Relaxed structures from a DFT study of an adlayer of atomic B on Ru(10-15)

They can include metastable forms and reference structures, such as a clean host or a free molecule. Learned potentials proposed many of the starting structures, and made any amorphous part.

A slab (BRu80), relaxed in rev-vdW-DF2 with the first 40 atoms held:
81
Lattice="12.5651 0 0 -1.1695 10.7792 0 0 0 22.5" pbc="T T F"
Ru 6.883 0.747 6
Ru 6.591 3.442 6
Ru 6.299 6.136 6
Ru 6.006 8.831 6
Ru 0.308 0.034 6.134
Ru 0.016 2.728 6.134
Ru -0.276 5.423 6.134
Ru -0.569 8.118 6.134
Ru 4.544 1.856 6.804
Ru 4.252 4.551 6.804
Ru 3.96 7.246 6.804
Ru 3.667 9.941 6.804
Ru 10.535 1.143 6.937
Ru 10.242 3.838 6.937
Ru 9.95 6.533 6.937
Ru 9.657 9.227 6.937
Ru 2.498 0.271 7.607
Ru 2.205 2.966 7.607
Ru 1.913 5.661 7.607
Ru 1.621 8.355 7.607
Ru 8.196 2.252 7.741
Ru 7.903 4.947 7.741
Ru 7.611 7.642 7.741
Ru 7.318 10.337 7.741
Ru 0.159 1.381 8.411
Ru -0.134 4.075 8.411
Ru -0.426 6.77 8.411
Ru -0.718 9.465 8.411
Ru 6.149 0.667 8.544
Ru 5.857 3.362 8.544
Ru 5.564 6.057 8.544
Ru 5.272 8.752 8.544
Ru 10.385 2.49 9.214
Ru 10.092 5.185 9.214
Ru 9.8 7.88 9.214
Ru 9.508 10.574 9.214
Ru 3.81 1.777 9.348
Ru 3.518 4.471 9.348
Ru 3.225 7.166 9.348
Ru 2.933 9.861 9.348
Ru 8.339 0.905 10.011
Ru 8.035 3.608 9.993
Ru 7.762 6.295 10.007
Ru 7.452 8.979 9.993
Ru 1.767 0.193 10.122
Ru 1.475 2.885 10.121
Ru 1.181 5.586 10.108
Ru 0.89 8.27 10.108
Ru 6.004 2.014 10.803
Ru 5.708 4.712 10.8
Ru 5.418 7.404 10.799
Ru 5.128 10.102 10.802
Ru 11.977 1.3 10.947
Ru 11.683 3.988 10.939
Ru 11.378 6.688 10.937
Ru 11.096 9.389 10.94
Ru 3.924 0.431 11.647
Ru 3.634 3.116 11.648
Ru 3.34 5.818 11.644
Ru 3.046 8.507 11.646
Ru 9.337 5.1 11.735
Ru 9.044 7.8 11.735
Ru 9.617 2.45 11.755
Ru 8.747 10.45 11.756
Ru 1.577 1.534 12.341
Ru 1.32 4.253 12.314
Ru 0.98 6.923 12.324
Ru 0.74 9.6 12.315
Ru 7.538 0.819 12.5
Ru 7.245 3.522 12.474
Ru 6.965 6.21 12.471
Ru 6.66 8.897 12.474
Ru 11.905 2.688 13.136
Ru 11.6 5.338 13.086
Ru 11.306 8.054 13.086
Ru 11.035 10.708 13.136
B 10.463 1.135 13.15
Ru 5.311 1.945 13.233
Ru 5.02 4.638 13.231
Ru 4.729 7.328 13.232
Ru 4.433 10.02 13.229

A slab (BRu80), relaxed in rev-vdW-DF2 with the first 40 atoms held:
81
Lattice="12.5651 0 0 -1.1695 10.7792 0 0 0 22.5" pbc="T T F"
Ru 6.883 0.747 6
Ru 6.591 3.442 6
Ru 6.299 6.136 6
Ru 6.006 8.831 6
Ru 0.308 0.034 6.134
Ru 0.016 2.728 6.134
Ru -0.276 5.423 6.134
Ru -0.569 8.118 6.134
Ru 4.544 1.856 6.804
Ru 4.252 4.551 6.804
Ru 3.96 7.246 6.804
Ru 3.667 9.941 6.804
Ru 10.535 1.143 6.937
Ru 10.242 3.838 6.937
Ru 9.95 6.533 6.937
Ru 9.657 9.227 6.937
Ru 2.498 0.271 7.607
Ru 2.205 2.966 7.607
Ru 1.913 5.661 7.607
Ru 1.621 8.355 7.607
Ru 8.196 2.252 7.741
Ru 7.903 4.947 7.741
Ru 7.611 7.642 7.741
Ru 7.318 10.337 7.741
Ru 0.159 1.381 8.411
Ru -0.134 4.075 8.411
Ru -0.426 6.77 8.411
Ru -0.718 9.465 8.411
Ru 6.149 0.667 8.544
Ru 5.857 3.362 8.544
Ru 5.564 6.057 8.544
Ru 5.272 8.752 8.544
Ru 10.385 2.49 9.214
Ru 10.092 5.185 9.214
Ru 9.8 7.88 9.214
Ru 9.508 10.574 9.214
Ru 3.81 1.777 9.348
Ru 3.518 4.471 9.348
Ru 3.225 7.166 9.348
Ru 2.933 9.861 9.348
Ru 8.349 0.908 10.003
Ru 8.06 3.599 10.005
Ru 7.764 6.297 10.007
Ru 7.475 8.991 10.004
Ru 1.771 0.191 10.117
Ru 1.478 2.887 10.116
Ru 1.177 5.582 10.121
Ru 0.883 8.275 10.12
Ru 5.998 2.015 10.795
Ru 5.707 4.711 10.803
Ru 5.417 7.405 10.816
Ru 5.123 10.098 10.803
Ru 11.966 1.3 10.936
Ru 11.674 3.996 10.937
Ru 11.361 6.684 10.903
Ru 11.091 9.381 10.934
Ru 3.357 5.793 11.634
Ru 3.059 8.537 11.635
Ru 3.93 0.416 11.655
Ru 9.634 2.405 11.737
Ru 3.634 3.131 11.654
Ru 9.327 5.099 11.748
Ru 9.035 7.798 11.75
Ru 8.747 10.497 11.741
Ru 1.58 1.534 12.324
Ru 1.272 4.206 12.331
Ru 0.681 9.639 12.332
Ru 0.99 6.924 12.403
Ru 7.549 0.821 12.47
Ru 7.258 3.516 12.469
Ru 7.003 6.189 12.467
Ru 6.71 8.932 12.463
Ru 11.89 2.656 13.083
Ru 11.579 5.343 13.076
Ru 11.284 8.043 13.074
Ru 11.008 10.737 13.081
Ru 5.322 1.941 13.23
Ru 5.056 4.616 13.245
Ru 4.468 10.05 13.244
B 2.777 7.116 13.326
Ru 4.776 7.337 13.306

A slab (B4Ru80), relaxed in rev-vdW-DF2 with the first 40 atoms held:
84
Lattice="12.5651 0 0 -1.1695 10.7792 0 0 0 22.5" pbc="T T F"
Ru 6.883 0.747 6
Ru 6.591 3.442 6
Ru 6.299 6.136 6
Ru 6.006 8.831 6
Ru 0.308 0.034 6.134
Ru 0.016 2.728 6.134
Ru -0.276 5.423 6.134
Ru -0.569 8.118 6.134
Ru 4.544 1.856 6.804
Ru 4.252 4.551 6.804
Ru 3.96 7.246 6.804
Ru 3.667 9.941 6.804
Ru 10.535 1.143 6.937
Ru 10.242 3.838 6.937
Ru 9.95 6.533 6.937
Ru 9.657 9.227 6.937
Ru 2.498 0.271 7.607
Ru 2.205 2.966 7.607
Ru 1.913 5.661 7.607
Ru 1.621 8.355 7.607
Ru 8.196 2.252 7.741
Ru 7.903 4.947 7.741
Ru 7.611 7.642 7.741
Ru 7.318 10.337 7.741
Ru 0.159 1.381 8.411
Ru -0.134 4.075 8.411
Ru -0.426 6.77 8.411
Ru -0.718 9.465 8.411
Ru 6.149 0.667 8.544
Ru 5.857 3.362 8.544
Ru 5.564 6.057 8.544
Ru 5.272 8.752 8.544
Ru 10.385 2.49 9.214
Ru 10.092 5.185 9.214
Ru 9.8 7.88 9.214
Ru 9.508 10.574 9.214
Ru 3.81 1.777 9.348
Ru 3.518 4.471 9.348
Ru 3.225 7.166 9.348
Ru 2.933 9.861 9.348
Ru 8.308 0.902 9.976
Ru 8.015 3.597 9.976
Ru 7.723 6.291 9.976
Ru 7.431 8.986 9.976
Ru 1.767 0.192 10.121
Ru 1.475 2.886 10.121
Ru 1.182 5.581 10.121
Ru 0.89 8.276 10.121
Ru 6.008 2.016 10.808
Ru 5.715 4.711 10.808
Ru 5.423 7.405 10.808
Ru 5.131 10.1 10.808
Ru 11.994 1.301 10.957
Ru 11.702 3.995 10.957
Ru 11.409 6.69 10.957
Ru 11.117 9.385 10.957
Ru 3.921 0.426 11.641
Ru 3.629 3.121 11.641
Ru 3.336 5.816 11.641
Ru 3.044 8.51 11.641
Ru 9.607 2.407 11.774
Ru 9.314 5.101 11.774
Ru 9.022 7.796 11.774
Ru 8.73 10.491 11.774
Ru 1.655 1.543 12.324
Ru 1.363 4.237 12.324
Ru 1.07 6.932 12.324
Ru 0.778 9.627 12.324
Ru 7.507 0.816 12.503
Ru 7.215 3.51 12.503
Ru 6.922 6.205 12.503
Ru 6.63 8.9 12.503
B 10.535 1.143 13.175
Ru 5.286 1.938 13.232
Ru 11.949 2.659 13.202
B 10.242 3.838 13.176
Ru 4.994 4.633 13.232
Ru 11.657 5.354 13.202
B 9.951 6.533 13.173
Ru 4.701 7.328 13.232
Ru 11.365 8.05 13.202
B 9.657 9.227 13.175
Ru 4.409 10.023 13.232
Ru 11.072 10.743 13.202

A slab (B4Ru80), relaxed in rev-vdW-DF2 with the first 40 atoms held:
84
Lattice="12.5651 0 0 -1.1695 10.7792 0 0 0 22.5" pbc="T T F"
Ru 6.883 0.747 6
Ru 6.591 3.442 6
Ru 6.299 6.136 6
Ru 6.006 8.831 6
Ru 0.308 0.034 6.134
Ru 0.016 2.728 6.134
Ru -0.276 5.423 6.134
Ru -0.569 8.118 6.134
Ru 4.544 1.856 6.804
Ru 4.252 4.551 6.804
Ru 3.96 7.246 6.804
Ru 3.667 9.941 6.804
Ru 10.535 1.143 6.937
Ru 10.242 3.838 6.937
Ru 9.95 6.533 6.937
Ru 9.657 9.227 6.937
Ru 2.498 0.271 7.607
Ru 2.205 2.966 7.607
Ru 1.913 5.661 7.607
Ru 1.621 8.355 7.607
Ru 8.196 2.252 7.741
Ru 7.903 4.947 7.741
Ru 7.611 7.642 7.741
Ru 7.318 10.337 7.741
Ru 0.159 1.381 8.411
Ru -0.134 4.075 8.411
Ru -0.426 6.77 8.411
Ru -0.718 9.465 8.411
Ru 6.149 0.667 8.544
Ru 5.857 3.362 8.544
Ru 5.564 6.057 8.544
Ru 5.272 8.752 8.544
Ru 10.385 2.49 9.214
Ru 10.092 5.185 9.214
Ru 9.8 7.88 9.214
Ru 9.508 10.574 9.214
Ru 3.81 1.777 9.348
Ru 3.518 4.471 9.348
Ru 3.225 7.166 9.348
Ru 2.933 9.861 9.348
Ru 8.312 0.905 9.981
Ru 8.031 3.602 9.988
Ru 7.727 6.292 9.971
Ru 7.445 8.983 9.987
Ru 1.768 0.19 10.133
Ru 1.474 2.889 10.132
Ru 1.177 5.581 10.119
Ru 0.883 8.276 10.118
Ru 6.006 2.016 10.81
Ru 5.709 4.711 10.813
Ru 5.422 7.406 10.827
Ru 5.131 10.098 10.816
Ru 11.365 6.685 10.913
Ru 11.988 1.301 10.959
Ru 11.693 3.999 10.952
Ru 11.109 9.38 10.95
Ru 3.354 5.788 11.632
Ru 3.057 8.541 11.629
Ru 3.925 0.414 11.655
Ru 3.63 3.133 11.652
Ru 9.312 5.132 11.743
Ru 9.026 7.766 11.741
Ru 9.612 2.417 11.772
Ru 8.734 10.483 11.772
Ru 1.635 1.541 12.337
Ru 1.298 4.235 12.34
Ru 0.716 9.617 12.341
Ru 1.053 6.931 12.371
Ru 7.513 0.815 12.504
Ru 7.231 3.52 12.504
Ru 6.984 6.184 12.473
Ru 6.683 8.925 12.499
Ru 11.639 5.381 13.133
Ru 11.349 8.021 13.132
B 10.495 1.141 13.176
Ru 5.293 1.941 13.233
Ru 11.9 2.669 13.198
B 10.178 3.903 13.18
Ru 5.029 4.618 13.249
B 9.604 9.15 13.18
Ru 4.442 10.043 13.248
Ru 11.023 10.725 13.197
Ru 4.774 7.33 13.308
B 2.793 7.13 13.357

A slab (B4Ru80), relaxed in rev-vdW-DF2 with the first 40 atoms held:
84
Lattice="12.5651 0 0 -1.1695 10.7792 0 0 0 22.5" pbc="T T F"
Ru 6.883 0.747 6
Ru 6.591 3.442 6
Ru 6.299 6.136 6
Ru 6.006 8.831 6
Ru 0.308 0.034 6.134
Ru 0.016 2.728 6.134
Ru -0.276 5.423 6.134
Ru -0.569 8.118 6.134
Ru 4.544 1.856 6.804
Ru 4.252 4.551 6.804
Ru 3.96 7.246 6.804
Ru 3.667 9.941 6.804
Ru 10.535 1.143 6.937
Ru 10.242 3.838 6.937
Ru 9.95 6.533 6.937
Ru 9.657 9.227 6.937
Ru 2.498 0.271 7.607
Ru 2.205 2.966 7.607
Ru 1.913 5.661 7.607
Ru 1.621 8.355 7.607
Ru 8.196 2.252 7.741
Ru 7.903 4.947 7.741
Ru 7.611 7.642 7.741
Ru 7.318 10.337 7.741
Ru 0.159 1.381 8.411
Ru -0.134 4.075 8.411
Ru -0.426 6.77 8.411
Ru -0.718 9.465 8.411
Ru 6.149 0.667 8.544
Ru 5.857 3.362 8.544
Ru 5.564 6.057 8.544
Ru 5.272 8.752 8.544
Ru 10.385 2.49 9.214
Ru 10.092 5.185 9.214
Ru 9.8 7.88 9.214
Ru 9.508 10.574 9.214
Ru 3.81 1.777 9.348
Ru 3.518 4.471 9.348
Ru 3.225 7.166 9.348
Ru 2.933 9.861 9.348
Ru 8.31 0.902 9.981
Ru 8.029 3.603 9.986
Ru 7.729 6.294 9.972
Ru 7.446 8.98 9.987
Ru 1.758 0.192 10.136
Ru 1.464 2.886 10.135
Ru 1.187 5.579 10.115
Ru 0.893 8.279 10.115
Ru 6.011 2.018 10.83
Ru 5.709 4.708 10.812
Ru 5.417 7.407 10.805
Ru 5.131 10.101 10.815
Ru 11.958 1.295 10.922
Ru 11.395 6.69 10.947
Ru 11.693 3.992 10.951
Ru 11.106 9.387 10.953
Ru 3.937 0.408 11.636
Ru 3.639 3.143 11.637
Ru 3.342 5.794 11.648
Ru 3.044 8.531 11.645
Ru 9.317 5.141 11.735
Ru 9.039 7.758 11.735
Ru 9.604 2.421 11.778
Ru 8.732 10.473 11.778
Ru 1.297 4.27 12.34
Ru 1.074 6.933 12.308
Ru 0.721 9.583 12.341
Ru 1.616 1.539 12.4
Ru 7.552 0.793 12.498
Ru 7.271 3.551 12.495
Ru 6.934 6.207 12.479
Ru 6.643 8.896 12.505
Ru 11.647 5.389 13.138
Ru 11.368 8.014 13.139
B 10.499 1.139 13.169
Ru 11.891 2.671 13.2
B 10.178 3.915 13.175
Ru 5.026 4.657 13.248
Ru 4.705 7.325 13.228
B 9.616 9.137 13.174
Ru 4.443 10.005 13.247
Ru 11.019 10.72 13.201
Ru 5.352 1.951 13.305
B 3.365 1.724 13.363

A slab (B4Ru80), relaxed in rev-vdW-DF2 with the first 40 atoms held:
84
Lattice="12.5651 0 0 -1.1695 10.7792 0 0 0 22.5" pbc="T T F"
Ru 6.883 0.747 6
Ru 6.591 3.442 6
Ru 6.299 6.136 6
Ru 6.006 8.831 6
Ru 0.308 0.034 6.134
Ru 0.016 2.728 6.134
Ru -0.276 5.423 6.134
Ru -0.569 8.118 6.134
Ru 4.544 1.856 6.804
Ru 4.252 4.551 6.804
Ru 3.96 7.246 6.804
Ru 3.667 9.941 6.804
Ru 10.535 1.143 6.937
Ru 10.242 3.838 6.937
Ru 9.95 6.533 6.937
Ru 9.657 9.227 6.937
Ru 2.498 0.271 7.607
Ru 2.205 2.966 7.607
Ru 1.913 5.661 7.607
Ru 1.621 8.355 7.607
Ru 8.196 2.252 7.741
Ru 7.903 4.947 7.741
Ru 7.611 7.642 7.741
Ru 7.318 10.337 7.741
Ru 0.159 1.381 8.411
Ru -0.134 4.075 8.411
Ru -0.426 6.77 8.411
Ru -0.718 9.465 8.411
Ru 6.149 0.667 8.544
Ru 5.857 3.362 8.544
Ru 5.564 6.057 8.544
Ru 5.272 8.752 8.544
Ru 10.385 2.49 9.214
Ru 10.092 5.185 9.214
Ru 9.8 7.88 9.214
Ru 9.508 10.574 9.214
Ru 3.81 1.777 9.348
Ru 3.518 4.471 9.348
Ru 3.225 7.166 9.348
Ru 2.933 9.861 9.348
Ru 8.319 0.908 9.989
Ru 8.022 3.597 9.969
Ru 7.738 6.289 9.987
Ru 7.437 8.984 9.981
Ru 1.757 0.195 10.137
Ru 1.471 2.883 10.118
Ru 1.185 5.584 10.115
Ru 0.891 8.275 10.131
Ru 6.006 2.016 10.826
Ru 5.711 4.71 10.811
Ru 5.423 7.405 10.81
Ru 5.128 10.101 10.817
Ru 11.955 1.294 10.915
Ru 11.687 3.99 10.947
Ru 11.399 6.689 10.951
Ru 11.112 9.389 10.963
Ru 3.941 0.406 11.626
Ru 3.642 3.136 11.634
Ru 3.34 5.812 11.647
Ru 9.607 2.443 11.739
Ru 9.324 5.068 11.739
Ru 3.046 8.521 11.654
Ru 9.031 7.782 11.774
Ru 8.729 10.494 11.778
Ru 1.353 4.252 12.312
Ru 1.024 6.907 12.335
Ru 0.747 9.604 12.346
Ru 1.592 1.565 12.407
Ru 7.557 0.804 12.499
Ru 7.271 3.543 12.472
Ru 6.937 6.198 12.503
Ru 6.636 8.903 12.505
Ru 11.931 2.701 13.136
Ru 11.662 5.313 13.14
B 10.485 1.212 13.166
Ru 5.023 4.653 13.243
B 9.924 6.451 13.169
Ru 4.71 7.325 13.234
Ru 11.32 8.039 13.2
B 9.606 9.215 13.187
Ru 4.442 10.007 13.249
Ru 11.015 10.741 13.202
Ru 5.347 1.946 13.309
B 3.362 1.685 13.353

A slab (B8Ru80), relaxed in rev-vdW-DF2 with the first 40 atoms held:
88
Lattice="12.5651 0 0 -1.1695 10.7792 0 0 0 22.5" pbc="T T F"
Ru 6.883 0.747 6
Ru 6.591 3.442 6
Ru 6.299 6.136 6
Ru 6.006 8.831 6
Ru 0.308 0.034 6.134
Ru 0.016 2.728 6.134
Ru -0.276 5.423 6.134
Ru -0.569 8.118 6.134
Ru 4.544 1.856 6.804
Ru 4.252 4.551 6.804
Ru 3.96 7.246 6.804
Ru 3.667 9.941 6.804
Ru 10.535 1.143 6.937
Ru 10.242 3.838 6.937
Ru 9.95 6.533 6.937
Ru 9.657 9.227 6.937
Ru 2.498 0.271 7.607
Ru 2.205 2.966 7.607
Ru 1.913 5.661 7.607
Ru 1.621 8.355 7.607
Ru 8.196 2.252 7.741
Ru 7.903 4.947 7.741
Ru 7.611 7.642 7.741
Ru 7.318 10.337 7.741
Ru 0.159 1.381 8.411
Ru -0.134 4.075 8.411
Ru -0.426 6.77 8.411
Ru -0.718 9.465 8.411
Ru 6.149 0.667 8.544
Ru 5.857 3.362 8.544
Ru 5.564 6.057 8.544
Ru 5.272 8.752 8.544
Ru 10.385 2.49 9.214
Ru 10.092 5.185 9.214
Ru 9.8 7.88 9.214
Ru 9.508 10.574 9.214
Ru 3.81 1.777 9.348
Ru 3.518 4.471 9.348
Ru 3.225 7.166 9.348
Ru 2.933 9.861 9.348
Ru 8.334 0.917 10.01
Ru 8.01 3.599 10.004
Ru 7.749 6.306 10.01
Ru 7.425 8.988 10.004
Ru 1.76 0.189 10.153
Ru 1.47 2.892 10.152
Ru 1.175 5.578 10.153
Ru 0.885 8.282 10.151
Ru 5.988 2.013 10.836
Ru 5.702 4.718 10.801
Ru 5.403 7.403 10.836
Ru 5.117 10.108 10.802
Ru 11.95 1.3 10.929
Ru 11.694 4.004 10.939
Ru 11.365 6.69 10.929
Ru 11.109 9.393 10.939
Ru 3.955 0.369 11.576
Ru 3.651 3.148 11.595
Ru 3.37 5.759 11.576
Ru 3.066 8.537 11.594
Ru 9.589 2.471 11.773
Ru 9.306 5.083 11.76
Ru 9.004 7.861 11.773
Ru 8.722 10.472 11.76
Ru 1.375 4.246 12.44
Ru 0.79 9.636 12.44
Ru 7.639 0.874 12.513
Ru 1.544 1.55 12.466
Ru 7.215 3.497 12.52
Ru 7.054 6.264 12.513
Ru 0.959 6.94 12.466
Ru 6.63 8.886 12.52
B 5.397 5.048 12.98
B 4.813 10.437 12.981
Ru 11.851 2.684 13.127
Ru 11.561 5.33 13.127
Ru 11.266 8.074 13.127
Ru 10.976 10.719 13.127
B 10.38 1.142 13.198
B 9.796 6.531 13.198
Ru 5.186 1.828 13.307
Ru 4.601 7.218 13.307
B 3.137 0.731 13.628
B 3.079 2.494 13.633
B 2.551 6.119 13.628
B 2.494 7.883 13.633
Ru 3.722 4.454 13.914
Ru 3.138 9.843 13.913

A slab (B8Ru80), relaxed in rev-vdW-DF2 with the first 40 atoms held:
88
Lattice="12.5651 0 0 -1.1695 10.7792 0 0 0 22.5" pbc="T T F"
Ru 6.883 0.747 6
Ru 6.591 3.442 6
Ru 6.299 6.136 6
Ru 6.006 8.831 6
Ru 0.308 0.034 6.134
Ru 0.016 2.728 6.134
Ru -0.276 5.423 6.134
Ru -0.569 8.118 6.134
Ru 4.544 1.856 6.804
Ru 4.252 4.551 6.804
Ru 3.96 7.246 6.804
Ru 3.667 9.941 6.804
Ru 10.535 1.143 6.937
Ru 10.242 3.838 6.937
Ru 9.95 6.533 6.937
Ru 9.657 9.227 6.937
Ru 2.498 0.271 7.607
Ru 2.205 2.966 7.607
Ru 1.913 5.661 7.607
Ru 1.621 8.355 7.607
Ru 8.196 2.252 7.741
Ru 7.903 4.947 7.741
Ru 7.611 7.642 7.741
Ru 7.318 10.337 7.741
Ru 0.159 1.381 8.411
Ru -0.134 4.075 8.411
Ru -0.426 6.77 8.411
Ru -0.718 9.465 8.411
Ru 6.149 0.667 8.544
Ru 5.857 3.362 8.544
Ru 5.564 6.057 8.544
Ru 5.272 8.752 8.544
Ru 10.385 2.49 9.214
Ru 10.092 5.185 9.214
Ru 9.8 7.88 9.214
Ru 9.508 10.574 9.214
Ru 3.81 1.777 9.348
Ru 3.518 4.471 9.348
Ru 3.225 7.166 9.348
Ru 2.933 9.861 9.348
Ru 8.318 0.911 10
Ru 8.017 3.604 10.022
Ru 7.745 6.312 9.99
Ru 7.44 8.979 10.012
Ru 0.89 8.286 10.139
Ru 1.759 0.183 10.151
Ru 1.47 2.895 10.158
Ru 1.177 5.575 10.155
Ru 5.992 2.017 10.838
Ru 5.701 4.716 10.796
Ru 5.402 7.405 10.826
Ru 5.119 10.11 10.792
Ru 11.949 1.303 10.937
Ru 11.703 3.999 10.945
Ru 11.362 6.678 10.925
Ru 11.105 9.4 10.928
Ru 3.943 0.363 11.581
Ru 3.651 3.15 11.594
Ru 3.366 5.752 11.579
Ru 3.068 8.542 11.592
Ru 9.58 2.439 11.817
Ru 9.3 5.149 11.777
Ru 9.015 7.83 11.771
Ru 8.715 10.469 11.76
Ru 0.991 6.967 12.436
Ru 0.775 9.611 12.437
Ru 7.607 0.862 12.514
Ru 1.572 1.536 12.451
Ru 7.207 3.507 12.548
Ru 1.35 4.251 12.462
Ru 7.04 6.279 12.475
Ru 6.65 8.878 12.512
B 5.4 5.025 12.979
B 4.791 10.394 12.962
Ru 11.601 5.365 13.136
Ru 11.253 8.059 13.064
Ru 11 10.71 13.133
B 10.43 1.08 13.204
Ru 11.837 2.663 13.194
B 10.113 3.913 13.225
Ru 5.181 1.829 13.303
Ru 4.609 7.213 13.301
B 3.142 0.737 13.64
B 3.068 2.498 13.632
B 2.545 6.11 13.625
B 2.515 7.869 13.643
Ru 3.721 4.45 13.916
Ru 3.122 9.839 13.919

A slab (B8Ru80), relaxed in rev-vdW-DF2 with the first 40 atoms held:
88
Lattice="12.5651 0 0 -1.1695 10.7792 0 0 0 22.5" pbc="T T F"
Ru 6.883 0.747 6
Ru 6.591 3.442 6
Ru 6.299 6.136 6
Ru 6.006 8.831 6
Ru 0.308 0.034 6.134
Ru 0.016 2.728 6.134
Ru -0.276 5.423 6.134
Ru -0.569 8.118 6.134
Ru 4.544 1.856 6.804
Ru 4.252 4.551 6.804
Ru 3.96 7.246 6.804
Ru 3.667 9.941 6.804
Ru 10.535 1.143 6.937
Ru 10.242 3.838 6.937
Ru 9.95 6.533 6.937
Ru 9.657 9.227 6.937
Ru 2.498 0.271 7.607
Ru 2.205 2.966 7.607
Ru 1.913 5.661 7.607
Ru 1.621 8.355 7.607
Ru 8.196 2.252 7.741
Ru 7.903 4.947 7.741
Ru 7.611 7.642 7.741
Ru 7.318 10.337 7.741
Ru 0.159 1.381 8.411
Ru -0.134 4.075 8.411
Ru -0.426 6.77 8.411
Ru -0.718 9.465 8.411
Ru 6.149 0.667 8.544
Ru 5.857 3.362 8.544
Ru 5.564 6.057 8.544
Ru 5.272 8.752 8.544
Ru 10.385 2.49 9.214
Ru 10.092 5.185 9.214
Ru 9.8 7.88 9.214
Ru 9.508 10.574 9.214
Ru 3.81 1.777 9.348
Ru 3.518 4.471 9.348
Ru 3.225 7.166 9.348
Ru 2.933 9.861 9.348
Ru 8.324 0.895 9.999
Ru 8.015 3.6 9.998
Ru 7.729 6.294 10.012
Ru 7.428 8.986 9.995
Ru 1.761 0.194 10.152
Ru 1.464 2.883 10.168
Ru 1.171 5.593 10.169
Ru 0.892 8.258 10.154
Ru 6 2.012 10.796
Ru 5.7 4.7 10.838
Ru 5.412 7.405 10.835
Ru 5.114 10.106 10.828
Ru 11.981 1.298 10.945
Ru 11.674 3.998 10.941
Ru 11.082 9.372 10.931
Ru 11.429 6.696 10.961
Ru 3.386 5.819 11.522
Ru 3.097 8.52 11.523
Ru 3.926 0.487 11.59
Ru 3.64 3.075 11.594
Ru 9.594 2.398 11.8
Ru 9.286 5.108 11.812
Ru 8.995 7.819 11.767
Ru 8.727 10.45 11.756
Ru 1.636 1.515 12.413
Ru 0.774 9.617 12.443
Ru 7.58 0.789 12.517
Ru 7.23 3.524 12.523
Ru 1.336 4.24 12.469
Ru 6.911 6.221 12.549
Ru 6.624 8.89 12.527
Ru 1.171 6.954 12.636
B 5.73 1.836 12.987
Ru 11.352 8.072 13.14
Ru 11.037 10.715 13.131
B 10.442 1.058 13.199
Ru 11.882 2.627 13.202
B 10.202 3.839 13.202
Ru 11.598 5.37 13.198
B 9.886 6.604 13.196
Ru 4.896 4.635 13.306
Ru 4.549 7.314 13.278
Ru 4.314 10.039 13.305
B 2.796 5.461 13.499
B 2.466 8.767 13.504
B 2.996 3.682 13.667
B 2.237 10.537 13.678
Ru 3.952 1.79 13.915

A slab (B8Ru80), relaxed in rev-vdW-DF2 with the first 40 atoms held:
88
Lattice="12.5651 0 0 -1.1695 10.7792 0 0 0 22.5" pbc="T T F"
Ru 6.883 0.747 6
Ru 6.591 3.442 6
Ru 6.299 6.136 6
Ru 6.006 8.831 6
Ru 0.308 0.034 6.134
Ru 0.016 2.728 6.134
Ru -0.276 5.423 6.134
Ru -0.569 8.118 6.134
Ru 4.544 1.856 6.804
Ru 4.252 4.551 6.804
Ru 3.96 7.246 6.804
Ru 3.667 9.941 6.804
Ru 10.535 1.143 6.937
Ru 10.242 3.838 6.937
Ru 9.95 6.533 6.937
Ru 9.657 9.227 6.937
Ru 2.498 0.271 7.607
Ru 2.205 2.966 7.607
Ru 1.913 5.661 7.607
Ru 1.621 8.355 7.607
Ru 8.196 2.252 7.741
Ru 7.903 4.947 7.741
Ru 7.611 7.642 7.741
Ru 7.318 10.337 7.741
Ru 0.159 1.381 8.411
Ru -0.134 4.075 8.411
Ru -0.426 6.77 8.411
Ru -0.718 9.465 8.411
Ru 6.149 0.667 8.544
Ru 5.857 3.362 8.544
Ru 5.564 6.057 8.544
Ru 5.272 8.752 8.544
Ru 10.385 2.49 9.214
Ru 10.092 5.185 9.214
Ru 9.8 7.88 9.214
Ru 9.508 10.574 9.214
Ru 3.81 1.777 9.348
Ru 3.518 4.471 9.348
Ru 3.225 7.166 9.348
Ru 2.933 9.861 9.348
Ru 8.327 0.903 9.987
Ru 8.019 3.593 10.02
Ru 7.735 6.31 10.002
Ru 7.438 8.999 10.011
Ru 1.763 0.187 10.139
Ru 1.472 2.895 10.154
Ru 1.174 5.573 10.161
Ru 0.884 8.286 10.15
Ru 5.989 2.017 10.825
Ru 5.709 4.718 10.8
Ru 5.403 7.405 10.83
Ru 5.112 10.107 10.795
Ru 11.944 1.309 10.926
Ru 11.7 4.007 10.944
Ru 11.367 6.685 10.935
Ru 11.108 9.383 10.929
Ru 3.948 0.36 11.577
Ru 3.654 3.154 11.594
Ru 3.367 5.756 11.58
Ru 3.059 8.542 11.594
Ru 9.587 2.401 11.781
Ru 9.3 5.113 11.798
Ru 8.998 7.862 11.781
Ru 8.728 10.506 11.758
Ru 1.579 1.524 12.435
Ru 0.769 9.659 12.434
Ru 7.622 0.862 12.479
Ru 7.216 3.487 12.544
Ru 1.35 4.234 12.463
Ru 7.026 6.275 12.513
Ru 0.989 6.952 12.452
Ru 6.641 8.903 12.514
B 5.392 5.011 12.969
B 4.8 10.405 12.973
Ru 11.885 2.647 13.135
Ru 11.29 8.078 13.134
Ru 10.962 10.726 13.066
B 10.132 3.783 13.215
Ru 11.548 5.348 13.195
B 9.826 6.598 13.21
Ru 5.19 1.826 13.298
Ru 4.6 7.22 13.303
B 3.154 0.742 13.643
B 3.073 2.499 13.625
B 2.545 6.106 13.628
B 2.506 7.868 13.643
Ru 3.72 4.45 13.925
Ru 3.125 9.836 13.914
